Relaxed structures from a DFT study of the aqueous cleavage of the In-N bond of InCl2(H2O)-NH2 (a cluster model of InN) by HCl; 3 further explicit waters, its parts already together

They can include metastable forms and fragments. Learned potentials proposed many of the starting structures.

The reactants' complex (3 Cl, 11 H, 1 In, 1 N and 4 O atoms, singlet), relaxed in B3LYP-D4 in a continuum of water:
20
pbc="F F F"
O 1.108 -0.656 0.965
In 0.158 1.27 0.16
Cl 0.771 2.433 2.243
Cl -1.074 3.045 -1.027
N 2.131 1.611 -0.874
Cl -1.151 -2.292 2.316
O -1.394 -2.466 -0.814
O -0.352 -0.143 -1.531
O -1.767 0.477 1.091
H 0.465 -1.236 1.453
H 1.47 -1.216 0.257
H 2.359 2.608 -0.922
H 2.902 1.146 -0.385
H -2.165 1.08 1.741
H 2.118 1.253 -1.834
H -1.341 -2.521 0.17
H -0.866 -3.213 -1.136
H -0.747 -1.029 -1.26
H -1.654 -0.393 1.56
H -0.97 0.243 -2.173

The products' complex (3 Cl, 11 H, 1 In, 1 N and 4 O atoms, singlet), relaxed in B3LYP-D4 in a continuum of water:
20
pbc="F F F"
O 1.397 -0.121 0.899
In 0.049 1.344 1.575
Cl 1.904 2.829 2.364
Cl -0.987 2.996 0.086
N 1.108 -0.474 -1.774
Cl -1.056 1.022 3.722
O -1.583 0.504 -1.978
O 0.005 -2.399 1.084
O -1.514 -0.153 0.694
H 1.288 -0.332 -0.734
H 2.297 0.081 1.196
H 1.787 0.059 -2.326
H 1.194 -1.468 -2.011
H 0.146 -0.147 -1.995
H -1.612 1.468 -1.839
H -2.294 0.303 -2.606
H -0.045 -2.749 1.985
H 0.678 -1.669 1.119
H -1.145 -1.063 0.818
H -1.617 -0.032 -0.28

An intermediate (3 Cl, 11 H, 1 In, 1 N and 4 O atoms, singlet), relaxed in B3LYP-D4 in a continuum of water:
20
pbc="F F F"
O -0.149 -1.589 -0.132
In 0.8 -0.148 1.423
Cl 1.383 1.617 3.077
Cl 2.57 0.423 -0.262
N -1.106 -0.635 2.55
Cl 1.949 -2.12 2.418
O 1.179 0.6 -3.175
O -0.614 1.38 0.383
O -1.163 0.123 -1.934
H -0.573 -1.094 -0.882
H 0.492 -2.194 -0.539
H -0.929 -0.744 3.553
H -1.527 -1.506 2.218
H -1.806 0.105 2.442
H 1.312 1.498 -3.517
H 1.671 0.58 -2.327
H -0.913 1.054 -0.506
H -0.203 2.245 0.226
H -0.405 0.331 -2.542
H -1.966 0.072 -2.474
